Relaxed surfaces of Hf2MoIn (P4/mmm)

Miller indices refer to the conventional cell with roughly a = 3.4 Å, c = 6.8 Å. A slab's termination, or an adsorbate's site, needn't be the most stable one. Unless it was free, the lattice is the bulk crystal's, which may come from another functional.

A (001) slab with In beyond the crystal's formula (Hf4In3Mo2), relaxed in r2SCAN+rVV10:
9
Lattice="3.4407 0 0 0 3.4407 0 0 0 28.332" pbc="T T F"
In 1.72 1.72 7.505
Hf 0 0 9.293
Mo 1.72 1.72 10.834
Hf 0 0 12.323
In 1.72 1.72 14.166
Hf 0 0 16.009
Mo 1.72 1.72 17.498
Hf 0 0 19.039
In 1.72 1.72 20.827

A (001) slab with In3 beyond the crystal's formula (Hf2In4Mo), relaxed in r2SCAN+rVV10:
7
Lattice="3.4407 0 0 0 3.4407 0 0 0 25.3358" pbc="T T F"
In 0 0 7.137
In 1.72 1.72 9.304
Hf 0 0 11.174
Mo 1.72 1.72 12.668
Hf 0 0 14.162
In 1.72 1.72 16.032
In 0 0 18.199

A (001) slab with Hf4In3 beyond the crystal's formula (Hf6In4Mo), relaxed in r2SCAN+rVV10:
11
Lattice="3.4407 0 0 0 3.4407 0 0 0 34.9981" pbc="T T F"
In 0 0 8.728
Hf 1.72 1.72 10.48
Hf 0 0 12.356
In 1.72 1.72 14.182
Hf 0 0 16.001
Mo 1.72 1.72 17.499
Hf 0 0 18.997
In 1.72 1.72 20.816
Hf 0 0 22.642
Hf 1.72 1.72 24.518
In 0 0 26.27

A (001) slab with Hf2Mo beyond the crystal's formula (Hf4InMo2), relaxed in r2SCAN+rVV10:
7
Lattice="3.4407 0 0 0 3.4407 0 0 0 24.6623" pbc="T T F"
Hf 0 0 7.513
Mo 1.72 1.72 8.966
Hf 0 0 10.504
In 1.72 1.72 12.331
Hf 0 0 14.159
Mo 1.72 1.72 15.696
Hf 0 0 17.149
